Relaxed structures from a DFT study of these cases:
- the reaction Ga(hfac)2* + Hhfac(g) → Ga(hfac)3* + H* (on O) at a top Ga atom (originally bonded to 3 O) on bare β-Ga2O3(010)
- a top Ga atom (originally bonded to 3 O) carrying 3 hfac (the surface has 3 H on its O atoms) on bare β-Ga2O3(010)
- the etch reaction 1/2 Ga2O3(s) + 3 Hhfac(g) → Ga(hfac)3(g) + 1.5 H2O(g) of bulk Ga2O3 (C2/m)
- a top Ga atom (originally bonded to 3 O) carrying 2 hfac (the surface has 2 H on its O atoms) on bare β-Ga2O3(010)
- the reaction Ga(hfac)3* + 3 H* (on O) → Ga vacancy holding 3 H + Ga(hfac)3(g) at a top Ga atom (originally bonded to 3 O) on bare β-Ga2O3(010)
- the reaction Ga* + 3 Hhfac(g) → Ga vacancy holding 3 H + Ga(hfac)3(g) at a top Ga atom (originally bonded to 3 O) on bare β-Ga2O3(010)

They can include metastable forms and reference structures, such as a clean host or a free molecule. Learned potentials proposed many of the starting structures, and made any amorphous part.

A slab (C15F18Ga48H6O78), relaxed in r2SCAN+rVV10 with the first 40 atoms held:
165
Lattice="11.595 0 0 -2.9132 11.8541 0 0 0 27.5" pbc="T T F"
O 1.456 0.069 6.014
O 7.253 0.069 6.014
O 1.499 3.641 6.036
O 7.296 3.641 6.036
O 4.134 3.983 6
O 9.931 3.983 6
O -1.263 7.878 6
O 4.535 7.878 6
O 1.372 8.219 6.035
O 7.17 8.219 6.035
O 1.416 11.791 6.014
O 7.213 11.791 6.014
Ga 1.415 1.8 6.404
Ga 7.213 1.8 6.404
Ga -0.049 4.481 6.366
Ga 5.748 4.481 6.366
Ga 2.92 7.38 6.366
Ga 8.718 7.38 6.366
Ga 1.456 10.06 6.404
Ga 7.253 10.06 6.404
Ga 4.34 0.983 7.488
Ga 10.137 0.983 7.488
Ga 3.006 4.064 7.471
Ga 8.803 4.064 7.471
Ga -0.135 7.796 7.471
Ga 5.663 7.796 7.471
Ga -1.469 10.877 7.488
Ga 4.329 10.877 7.488
O 0.099 5.854 7.574
O 5.896 5.854 7.574
O 2.772 6.006 7.574
O 8.57 6.006 7.574
O 0.068 2.008 7.723
O 5.866 2.008 7.723
O 2.818 2.07 7.684
O 8.616 2.07 7.684
O 0.053 9.79 7.684
O 5.85 9.79 7.684
O 2.803 9.852 7.722
O 8.6 9.852 7.722
O 4.181 4.069 9.038
O 10.008 4.09 9.042
O 4.283 0.012 9.099
O 10.105 0.011 9.119
O 1.548 3.872 9.137
O 7.394 3.888 9.074
O -1.316 7.8 9.056
O 4.51 7.769 9.1
O 1.312 7.988 9.134
O -1.413 11.843 9.096
O 4.372 11.823 9.115
Ga 1.31 1.891 9.228
Ga 7.154 1.879 9.229
Ga 0.015 4.946 9.199
Ga 5.821 4.888 9.158
Ga 2.877 6.958 9.19
Ga 8.653 6.954 9.187
O 7.105 7.982 9.152
Ga 1.568 9.963 9.236
Ga 7.336 9.953 9.279
Ga 2.991 4.026 10.507
Ga 8.816 4.04 10.512
Ga -0.148 7.859 10.536
Ga 4.354 1.05 10.593
O 8.598 2.073 10.614
Ga 5.692 7.798 10.63
Ga -1.475 10.823 10.6
Ga 10.105 0.998 10.669
O 0.146 1.833 10.742
O 2.755 2.05 10.668
O 5.905 2.007 10.657
O 2.809 5.922 10.69
O 5.881 5.87 10.677
O 0.079 5.974 10.708
O 8.688 5.968 10.71
O 0.112 9.794 10.692
O 5.908 9.774 10.72
O 2.749 9.97 10.709
Ga 4.376 10.859 10.706
O 8.522 9.96 10.771
O 4.205 3.944 12.023
O 7.407 3.863 12.011
O 10.12 3.972 12.007
O 1.486 3.831 12.142
O -1.329 7.944 12.144
O 4.25 0.109 12.216
O 7.288 0.064 12.178
Ga 1.356 1.827 12.222
Ga 5.813 4.79 12.179
O 4.544 7.7 12.179
O 1.487 8.016 12.217
O 7.165 7.961 12.226
O -1.341 11.76 12.227
O 10.046 0.039 12.272
Ga 7.126 1.891 12.258
Ga 0.02 4.986 12.292
Ga 2.95 6.858 12.293
Ga 8.711 6.934 12.313
Ga 1.615 10.002 12.272
Ga 7.222 9.96 12.416
H 3.563 11.048 12.977
Ga 8.819 4.059 13.319
Ga 2.912 4.055 13.375
Ga 0.062 7.734 13.431
Ga -1.478 10.329 13.39
Ga 4.411 1.428 13.471
O 3.027 10.297 13.477
O 5.904 2.312 13.614
Ga 5.798 7.748 13.632
O 0.07 1.892 13.708
O 8.645 2.292 13.72
O 6.004 5.833 13.7
O 8.578 5.783 13.744
O 5.748 9.609 13.742
Ga 9.963 1.052 13.768
O 2.789 2.227 13.764
O 2.917 5.788 13.774
O 0.008 5.991 13.802
O 0.146 9.604 13.75
O 8.489 9.94 13.814
H 6.979 5.762 13.954
H 0.533 1.907 14.554
Ga 4.286 9.965 14.837
O 7.373 0.097 15.072
O 4.147 7.89 15.126
O 6.962 7.647 15.312
O 10.109 0.529 15.568
F 4.815 0.788 15.646
C 3.196 7.234 15.665
F 4.632 5.311 15.917
C 7.223 0.905 16.002
C 1.942 7.765 15.976
O 2.636 10.046 16.027
C 1.788 9.14 16.182
F 2.523 5.022 16.325
F 7.604 5.124 16.344
H 1.18 7.093 16.345
C 3.534 5.904 16.365
C 9.581 1.183 16.536
C 5.793 1.256 16.488
F 9.237 6.555 16.474
C 7.028 7.425 16.534
F -0.543 8.748 16.547
F 0.104 10.813 16.455
F 5.62 2.57 16.602
O 5.286 9.936 16.55
C 8.257 1.495 16.75
C 0.467 9.586 16.841
F -0.035 2.395 16.906
C 8.006 6.281 16.911
C 10.636 1.641 17.547
C 5.613 9.222 17.532
H 8.003 2.124 17.591
C 6.385 8.07 17.6
F 5.558 0.696 17.673
F 3.744 6.202 17.667
F 11.267 0.587 18.07
F 8.083 6.057 18.233
F 0.611 9.602 18.173
F 10.134 2.373 18.541
H 6.568 7.675 18.586
F 3.72 9.666 18.858
C 5.06 9.778 18.861
F 5.358 11.082 18.983
F 5.519 9.151 19.949

A slab (C15F18Ga48H6O78), relaxed in r2SCAN+rVV10 with the first 40 atoms held:
165
Lattice="11.595 0 0 -2.9132 11.8541 0 0 0 27.5" pbc="T T F"
O 1.456 0.069 6.014
O 7.253 0.069 6.014
O 1.499 3.641 6.036
O 7.296 3.641 6.036
O 4.134 3.983 6
O 9.931 3.983 6
O -1.263 7.878 6
O 4.535 7.878 6
O 1.372 8.219 6.035
O 7.17 8.219 6.035
O 1.416 11.791 6.014
O 7.213 11.791 6.014
Ga 1.415 1.8 6.404
Ga 7.213 1.8 6.404
Ga -0.049 4.481 6.366
Ga 5.748 4.481 6.366
Ga 2.92 7.38 6.366
Ga 8.718 7.38 6.366
Ga 1.456 10.06 6.404
Ga 7.253 10.06 6.404
Ga 4.34 0.983 7.488
Ga 10.137 0.983 7.488
Ga 3.006 4.064 7.471
Ga 8.803 4.064 7.471
Ga -0.135 7.796 7.471
Ga 5.663 7.796 7.471
Ga -1.469 10.877 7.488
Ga 4.329 10.877 7.488
O 0.099 5.854 7.574
O 5.896 5.854 7.574
O 2.772 6.006 7.574
O 8.57 6.006 7.574
O 0.068 2.008 7.723
O 5.866 2.008 7.723
O 2.818 2.07 7.684
O 8.616 2.07 7.684
O 0.053 9.79 7.684
O 5.85 9.79 7.684
O 2.803 9.852 7.722
O 8.6 9.852 7.722
O 4.19 4.071 9.023
O 10.005 4.097 9.047
O -1.335 7.791 9.039
O 4.289 0.023 9.125
O 10.113 0.01 9.117
O 1.555 3.874 9.12
O 7.386 3.884 9.098
O 4.494 7.782 9.074
O 1.312 7.995 9.136
O 7.097 7.981 9.14
O -1.423 11.842 9.087
O 4.387 11.821 9.122
Ga 1.322 1.888 9.222
Ga 7.151 1.877 9.246
Ga 0.018 4.942 9.196
Ga 5.822 4.892 9.159
Ga 8.642 6.936 9.194
Ga 2.866 6.961 9.185
Ga 1.573 9.977 9.263
Ga 7.339 9.958 9.262
Ga 2.995 4.02 10.483
Ga 8.827 4.026 10.532
Ga -0.171 7.861 10.507
O 8.611 2.077 10.613
Ga 5.676 7.817 10.572
Ga -1.463 10.804 10.575
Ga 4.351 1.02 10.67
Ga 10.119 1.012 10.659
O 0.153 1.858 10.733
O 2.761 2.038 10.653
O 5.921 1.953 10.691
O 2.813 5.923 10.679
O 5.879 5.896 10.674
O 0.079 5.978 10.7
O 8.67 5.957 10.722
O 0.104 9.772 10.668
O 5.926 9.784 10.732
O 8.536 9.924 10.746
O 2.767 10.002 10.747
Ga 4.397 10.884 10.724
O 4.234 3.945 11.952
O 10.096 3.983 12.043
O 1.499 3.866 12.101
O 7.392 3.855 12.058
O 4.469 7.815 12.091
O -1.314 7.908 12.121
O 7.353 0.066 12.228
Ga 1.385 1.833 12.202
Ga 5.83 4.798 12.164
O 7.15 7.935 12.21
O -1.358 11.756 12.186
O 4.258 0.049 12.284
O 10.108 0.028 12.252
Ga 7.048 1.889 12.333
Ga 0.012 4.982 12.285
Ga 2.946 6.829 12.288
Ga 8.715 6.907 12.343
O 1.546 8.035 12.258
Ga 7.316 9.948 12.372
Ga 1.729 9.995 12.369
H 3.693 11.101 13.03
Ga 2.951 3.997 13.308
Ga 8.784 4.082 13.372
Ga 0.068 7.735 13.395
Ga -1.384 10.352 13.364
Ga 5.72 7.783 13.479
O 2.753 2.196 13.644
O 5.8 2.278 13.639
O 3.145 10.36 13.586
Ga 9.976 1.083 13.729
Ga 4.373 1.237 13.705
O 0.035 1.979 13.679
O 8.625 2.279 13.749
O 5.693 5.881 13.694
O 8.607 9.773 13.73
O 3.11 5.731 13.773
O 8.633 5.813 13.792
O 0.146 5.998 13.786
O 0.204 9.581 13.771
H 4.707 5.77 13.903
O 5.869 9.573 13.887
H 0.52 2.091 14.504
Ga 4.375 10.033 14.949
F -1.508 11.82 15.028
O 4.431 7.838 15.151
O 7.084 11.725 15.192
O 7.257 0.145 15.548
O 4.19 0.622 15.512
F 4.522 4.803 15.944
C 7.909 11.041 15.867
C 3.972 7.165 16.137
O 2.703 9.78 16.098
C -2.315 11.69 16.143
C 7.08 0.949 16.481
C 4.604 1.298 16.506
F 9.175 2.14 16.451
F 2.64 2.633 16.489
F 6.086 6.204 16.504
F 0.38 1.09 16.558
C 4.781 5.938 16.62
O 5.244 9.781 16.728
C 7.646 9.958 16.69
F -0.055 8.736 16.77
C 2.298 8.804 16.758
C 2.872 7.53 16.878
C 5.884 1.49 16.976
F -1.59 11.053 17.037
C 6.398 9.54 17.142
H 8.487 9.552 17.229
C 8.344 1.458 17.253
C 3.491 2.001 17.317
C 1.002 9.058 17.548
H 2.509 6.868 17.648
F 9.026 0.425 17.773
H 5.975 2.145 17.824
F 4.522 5.679 17.905
F 0.89 10.334 17.901
F 2.789 1.106 18.023
F 3.955 2.912 18.18
F 8.043 2.273 18.273
F 7.426 7.886 18.537
C 6.446 8.797 18.499
F 0.924 8.309 18.655
F 5.293 8.184 18.763
F 6.673 9.685 19.483

A slab (C15F18Ga48H6O78), relaxed in r2SCAN+rVV10 with the first 40 atoms held:
165
Lattice="11.595 0 0 -2.9132 11.8541 0 0 0 27.5" pbc="T T F"
O 1.456 0.069 6.014
O 7.253 0.069 6.014
O 1.499 3.641 6.036
O 7.296 3.641 6.036
O 4.134 3.983 6
O 9.931 3.983 6
O -1.263 7.878 6
O 4.535 7.878 6
O 1.372 8.219 6.035
O 7.17 8.219 6.035
O 1.416 11.791 6.014
O 7.213 11.791 6.014
Ga 1.415 1.8 6.404
Ga 7.213 1.8 6.404
Ga -0.049 4.481 6.366
Ga 5.748 4.481 6.366
Ga 2.92 7.38 6.366
Ga 8.718 7.38 6.366
Ga 1.456 10.06 6.404
Ga 7.253 10.06 6.404
Ga 4.34 0.983 7.488
Ga 10.137 0.983 7.488
Ga 3.006 4.064 7.471
Ga 8.803 4.064 7.471
Ga -0.135 7.796 7.471
Ga 5.663 7.796 7.471
Ga -1.469 10.877 7.488
Ga 4.329 10.877 7.488
O 0.099 5.854 7.574
O 5.896 5.854 7.574
O 2.772 6.006 7.574
O 8.57 6.006 7.574
O 0.068 2.008 7.723
O 5.866 2.008 7.723
O 2.818 2.07 7.684
O 8.616 2.07 7.684
O 0.053 9.79 7.684
O 5.85 9.79 7.684
O 2.803 9.852 7.722
O 8.6 9.852 7.722
O 4.187 4.076 9.031
O 9.99 4.099 9.048
O -1.331 7.798 9.04
O 4.299 0.018 9.127
O 10.095 0.021 9.128
O 1.551 3.873 9.113
O 7.369 3.879 9.111
O 4.483 7.8 9.062
O 1.306 7.995 9.131
O 7.096 7.992 9.134
O -1.416 11.839 9.086
O 4.384 11.816 9.115
Ga 1.333 1.889 9.246
Ga 7.145 1.881 9.247
Ga 0.015 4.933 9.197
Ga 5.81 4.901 9.172
Ga 8.645 6.949 9.187
Ga 2.859 6.957 9.181
Ga 7.335 9.972 9.23
Ga 1.546 9.972 9.255
Ga 2.987 4.007 10.504
Ga 8.81 4.05 10.533
Ga -0.169 7.842 10.519
O 2.771 2.044 10.633
O 8.589 2.075 10.641
Ga 5.665 7.819 10.555
Ga -1.425 10.838 10.597
Ga 4.355 10.793 10.636
Ga 4.326 1.02 10.68
Ga 10.119 1.028 10.675
O 0.155 1.83 10.742
O 5.949 1.872 10.719
O 2.819 5.924 10.669
O 5.873 5.92 10.683
O 0.074 5.963 10.702
O 8.633 5.975 10.713
O 0.109 9.771 10.683
O 5.926 9.787 10.714
O 8.56 9.95 10.698
O 2.738 9.979 10.76
O 4.257 3.957 11.963
O 10.07 4.018 12.016
O 1.521 3.879 12.073
O 7.365 3.902 12.066
O 4.437 7.849 12.056
O -1.344 7.891 12.1
O 7.399 0.006 12.2
Ga 5.81 4.866 12.209
O 1.491 8.018 12.231
O 7.135 7.982 12.215
O -1.368 11.763 12.209
O 4.289 0.024 12.286
Ga 7.068 1.955 12.327
Ga 0.018 4.956 12.3
Ga 2.921 6.836 12.274
Ga 8.695 6.894 12.347
Ga 7.466 9.938 12.271
O 7.033 11.846 12.288
Ga 1.268 1.861 12.351
Ga 1.652 9.968 12.375
H 5.455 11.759 12.424
H 3.576 10.895 13.238
Ga 2.949 3.991 13.318
Ga 8.794 4.067 13.375
Ga 0.016 7.721 13.393
Ga 5.681 7.837 13.45
Ga -1.388 10.429 13.457
O 2.803 2.199 13.621
O 5.834 2.228 13.64
Ga 4.379 1.226 13.709
O 0.046 2.07 13.697
O 8.626 2.242 13.669
O 3.093 5.739 13.74
O 5.646 5.972 13.745
O 8.609 9.755 13.704
O 3.017 10.238 13.719
Ga 10.134 1.178 13.787
O 8.594 5.801 13.79
O 0.108 5.991 13.788
O 0.166 9.561 13.787
H 4.66 5.847 13.974
O 5.687 9.473 14.145
F 1.397 0 15.016
Ga 4.211 9.917 15.206
O 7.123 11.702 15.185
O 3.831 7.876 15.439
O 7.335 0.126 15.502
O 4.227 0.594 15.497
C 7.929 11.063 15.912
F 4.42 5.245 16.069
C -2.291 11.711 16.176
C 7.152 0.986 16.383
F 9.274 2.142 16.361
F 2.266 5.284 16.376
C 4.671 1.309 16.456
F 2.704 2.608 16.514
C 3.35 7.372 16.496
O 2.778 10.213 16.548
F 0.442 1.079 16.636
C 3.429 5.848 16.731
C 7.699 9.936 16.697
C 5.963 1.569 16.846
O 5.311 9.701 16.852
F -1.526 11.021 17.003
C 6.495 9.368 17.088
C 8.413 1.49 17.164
H 8.571 9.511 17.164
C 3.569 1.964 17.31
F 6.159 7.06 17.347
C 2.7 8.049 17.52
C 2.479 9.415 17.473
F 9.062 0.455 17.714
H 6.064 2.255 17.669
F 2.89 1.035 17.994
F 3.617 5.594 18.035
C 6.577 8.148 18.03
F 8.117 2.335 18.159
F 4.04 2.848 18.197
H 2.383 7.499 18.391
F 0.434 10.1 18.435
F 7.804 7.887 18.489
C 1.754 10.047 18.674
F 2.19 11.288 18.898
F 5.765 8.304 19.08
F 1.935 9.336 19.794

A slab (C15F18Ga48H6O78), relaxed in r2SCAN+rVV10 with the first 40 atoms held:
165
Lattice="11.595 0 0 -2.9132 11.8541 0 0 0 27.5" pbc="T T F"
O 1.456 0.069 6.014
O 7.253 0.069 6.014
O 1.499 3.641 6.036
O 7.296 3.641 6.036
O 4.134 3.983 6
O 9.931 3.983 6
O -1.263 7.878 6
O 4.535 7.878 6
O 1.372 8.219 6.035
O 7.17 8.219 6.035
O 1.416 11.791 6.014
O 7.213 11.791 6.014
Ga 1.415 1.8 6.404
Ga 7.213 1.8 6.404
Ga -0.049 4.481 6.366
Ga 5.748 4.481 6.366
Ga 2.92 7.38 6.366
Ga 8.718 7.38 6.366
Ga 1.456 10.06 6.404
Ga 7.253 10.06 6.404
Ga 4.34 0.983 7.488
Ga 10.137 0.983 7.488
Ga 3.006 4.064 7.471
Ga 8.803 4.064 7.471
Ga -0.135 7.796 7.471
Ga 5.663 7.796 7.471
Ga -1.469 10.877 7.488
Ga 4.329 10.877 7.488
O 0.099 5.854 7.574
O 5.896 5.854 7.574
O 2.772 6.006 7.574
O 8.57 6.006 7.574
O 0.068 2.008 7.723
O 5.866 2.008 7.723
O 2.818 2.07 7.684
O 8.616 2.07 7.684
O 0.053 9.79 7.684
O 5.85 9.79 7.684
O 2.803 9.852 7.722
O 8.6 9.852 7.722
O 4.186 4.071 9.029
O 9.993 4.096 9.044
O -1.326 7.803 9.048
O 4.298 0.018 9.125
O 10.097 0.017 9.124
O 1.552 3.871 9.111
O 7.371 3.879 9.106
O 4.487 7.795 9.066
O 1.308 7.996 9.128
O 7.099 7.993 9.141
O -1.418 11.831 9.091
O 4.378 11.818 9.118
Ga 1.332 1.884 9.243
Ga 7.149 1.88 9.247
Ga 0.015 4.931 9.195
Ga 5.811 4.898 9.163
Ga 2.863 6.959 9.18
Ga 8.648 6.951 9.189
Ga 1.544 9.972 9.234
Ga 7.339 9.967 9.257
Ga 2.983 4.007 10.498
Ga 8.815 4.044 10.529
Ga -0.154 7.839 10.526
O 2.768 2.041 10.637
O 8.596 2.075 10.629
Ga 5.664 7.822 10.567
Ga -1.459 10.826 10.601
Ga 4.328 1.027 10.669
Ga 10.123 1.023 10.669
O 0.158 1.835 10.737
O 5.945 1.885 10.72
O 2.817 5.923 10.668
O 5.87 5.917 10.668
O 0.069 5.957 10.701
O 8.641 5.97 10.711
O 0.114 9.784 10.688
O 5.912 9.785 10.716
O 2.757 9.967 10.728
Ga 4.364 10.819 10.662
O 8.523 9.962 10.756
O 4.247 3.955 11.958
O 10.074 4.011 12.019
O 1.527 3.887 12.071
O 7.379 3.887 12.051
O 4.423 7.842 12.076
O -1.347 7.903 12.104
O 7.383 0.021 12.214
Ga 5.821 4.835 12.168
O 1.463 8.01 12.18
O 7.126 7.952 12.222
O -1.349 11.765 12.206
O 4.311 0.025 12.28
O 9.959 0.028 12.288
Ga 1.278 1.862 12.337
Ga 7.073 1.939 12.332
Ga 0.016 4.953 12.299
Ga 2.904 6.836 12.272
Ga 8.691 6.899 12.341
Ga 1.661 9.975 12.274
Ga 7.353 9.944 12.371
H 5.426 11.771 12.45
Ga 2.948 4.004 13.314
Ga 8.79 4.077 13.371
Ga 0.014 7.725 13.387
Ga -1.396 10.407 13.424
Ga 5.67 7.814 13.467
O 2.812 2.208 13.622
Ga 4.388 1.253 13.677
O 0.071 2.098 13.695
O 5.842 2.252 13.653
O 8.628 2.257 13.686
O 5.66 5.92 13.689
O 8.605 9.766 13.736
Ga 10.15 1.22 13.756
O 3.097 5.753 13.761
O 8.611 5.809 13.791
O 0.131 5.997 13.783
O 0.167 9.562 13.791
O 5.79 9.626 13.816
O 2.843 10.024 13.845
H 4.666 5.803 13.889
H 2.146 10.078 14.518
F 1.432 0.045 14.972
Ga 4.414 10.081 14.976
O 4.478 7.872 15.209
O 7.139 11.742 15.168
O 7.294 0.138 15.466
O 4.253 0.548 15.473
F 4.531 4.829 15.939
C 7.972 11.093 15.859
C -2.251 11.75 16.117
C 4.047 7.196 16.204
O 2.805 9.848 16.339
C 7.119 0.915 16.433
F 9.199 2.139 16.361
F 2.691 2.56 16.438
C 4.646 1.221 16.478
F 6.152 6.178 16.469
F 0.46 1.112 16.591
C 4.848 5.94 16.63
O 5.338 9.814 16.725
C 7.733 10.005 16.69
C 5.924 1.402 16.963
C 2.983 7.56 17
F 0.073 8.722 17.028
C 2.415 8.839 16.964
F -1.482 11.063 16.951
C 6.495 9.572 17.138
C 8.383 1.464 17.179
H 8.582 9.613 17.226
C 3.54 1.956 17.274
F 9.078 0.458 17.729
H 6.01 2.046 17.82
H 2.641 6.872 17.757
C 1.136 9.055 17.793
F 4.632 5.658 17.918
F 2.853 1.087 18.027
F 4.028 2.891 18.101
F 8.066 2.301 18.176
F 1 10.325 18.161
F 7.541 7.914 18.513
C 6.549 8.813 18.484
F 5.404 8.178 18.738
F 1.1 8.29 18.889
F 6.759 9.689 19.481

A slab (C15F18Ga48H6O78), relaxed in r2SCAN+rVV10 with the first 40 atoms held:
165
Lattice="11.595 0 0 -2.9132 11.8541 0 0 0 27.5" pbc="T T F"
O 1.456 0.069 6.014
O 7.253 0.069 6.014
O 1.499 3.641 6.036
O 7.296 3.641 6.036
O 4.134 3.983 6
O 9.931 3.983 6
O -1.263 7.878 6
O 4.535 7.878 6
O 1.372 8.219 6.035
O 7.17 8.219 6.035
O 1.416 11.791 6.014
O 7.213 11.791 6.014
Ga 1.415 1.8 6.404
Ga 7.213 1.8 6.404
Ga -0.049 4.481 6.366
Ga 5.748 4.481 6.366
Ga 2.92 7.38 6.366
Ga 8.718 7.38 6.366
Ga 1.456 10.06 6.404
Ga 7.253 10.06 6.404
Ga 4.34 0.983 7.488
Ga 10.137 0.983 7.488
Ga 3.006 4.064 7.471
Ga 8.803 4.064 7.471
Ga -0.135 7.796 7.471
Ga 5.663 7.796 7.471
Ga -1.469 10.877 7.488
Ga 4.329 10.877 7.488
O 0.099 5.854 7.574
O 5.896 5.854 7.574
O 2.772 6.006 7.574
O 8.57 6.006 7.574
O 0.068 2.008 7.723
O 5.866 2.008 7.723
O 2.818 2.07 7.684
O 8.616 2.07 7.684
O 0.053 9.79 7.684
O 5.85 9.79 7.684
O 2.803 9.852 7.722
O 8.6 9.852 7.722
O 4.182 4.079 9.046
O 9.984 4.1 9.04
O -1.359 7.784 9.028
O 4.285 0.015 9.124
O 10.106 0.011 9.098
O 1.571 3.888 9.101
O 7.34 3.872 9.126
O 4.486 7.803 9.074
O 1.286 7.984 9.125
O 7.099 7.989 9.139
O -1.416 11.837 9.102
O 4.359 11.807 9.137
Ga 1.351 1.895 9.233
Ga 0.017 4.911 9.185
Ga 5.8 4.916 9.175
Ga 8.623 6.922 9.195
Ga 2.863 6.96 9.191
Ga 1.545 9.965 9.197
Ga 7.324 9.967 9.234
Ga 7.133 1.87 9.286
Ga 2.98 4.043 10.522
Ga 8.799 4 10.517
Ga -0.21 7.795 10.495
Ga 10.122 1.062 10.603
O 2.776 2.066 10.647
O 8.601 2.089 10.577
Ga 5.675 7.851 10.588
O 0.055 9.76 10.639
Ga -1.479 10.877 10.649
Ga 4.308 1.016 10.678
O 0.147 1.911 10.696
O 0.052 5.935 10.691
O 5.863 5.948 10.673
O 8.609 5.915 10.712
O 2.848 5.966 10.707
O 5.908 9.804 10.673
O 2.707 9.951 10.73
O 8.542 9.962 10.723
Ga 4.336 10.809 10.689
O 5.953 1.793 10.802
O 4.24 3.975 11.997
O 7.225 3.792 12.146
O 1.495 3.921 12.058
O 10.028 3.986 12.055
O -1.362 7.854 12.073
O 4.508 7.904 12.138
Ga 1.351 9.941 12.091
O 10.033 0.093 12.188
Ga 5.765 4.924 12.202
O 1.484 8.011 12.212
O 7.212 8.025 12.215
O -1.361 11.844 12.211
Ga 1.239 1.936 12.309
Ga -0.023 4.97 12.307
Ga 2.978 6.894 12.33
Ga 8.679 6.883 12.313
Ga 7.425 10.033 12.267
O 1.334 11.814 12.26
O 4.348 11.773 12.293
Ga 6.878 1.838 12.529
H 4.907 11.308 12.946
Ga 8.697 4.017 13.348
Ga 2.93 4.105 13.339
Ga -0.006 7.735 13.382
Ga 10.087 1.273 13.609
Ga 5.746 7.985 13.559
O 0.153 9.578 13.649
O 0.081 2.011 13.733
O 8.51 2.207 13.691
O 2.727 2.336 13.671
O 5.959 6.013 13.691
O 6.096 9.878 13.68
Ga 4.076 1.089 13.754
O 2.99 5.818 13.788
O 8.497 5.763 13.776
O -0.023 6.006 13.794
Ga -1.231 10.812 13.754
O 5.65 1.886 13.884
H 6.939 5.894 13.92
O 8.667 10.145 13.853
O 2.744 0.087 14.87
O 4.321 7.998 14.925
H 2.218 0.862 15.132
O 7.085 7.982 15.227
Ga 7.245 10.072 15.161
F 4.189 11.478 15.191
O 10.057 0.282 15.362
F 10.085 3.125 15.857
C 4.374 7.334 15.981
F 1.996 7.511 15.971
C 6.796 7.24 16.242
F 2.967 10.112 16.34
C 3.846 11.13 16.439
C 10.32 0.848 16.516
O 8.651 10.04 16.539
F 8.332 2.099 16.622
C 5.533 6.878 16.642
F 9.145 7.164 16.595
O 5.956 10.019 16.601
C 3.023 7.017 16.652
C 9.655 2.211 16.753
F 2.867 5.691 16.779
F 8.022 5.33 16.869
F 6.111 0.306 16.993
C 7.992 6.672 17.024
C 5.082 10.693 17.243
C 8.783 10.892 17.442
C 11.081 0.313 17.512
H 5.42 6.257 17.52
F 3.002 7.545 17.889
F -0.534 10.919 17.897
F 9.921 2.689 17.966
F 7.873 6.923 18.332
H 11.217 0.883 18.417
C -1.709 10.565 18.466
C 5.086 10.956 18.589
F -1.664 9.273 18.742
H 4.232 11.462 19.017
O 7.206 10.026 19.178
C 6.123 10.517 19.469
F -1.839 11.26 19.595
C 5.81 10.73 20.972
F 8.547 0.191 21.221
F 4.673 10.1 21.319
F 6.789 10.288 21.749
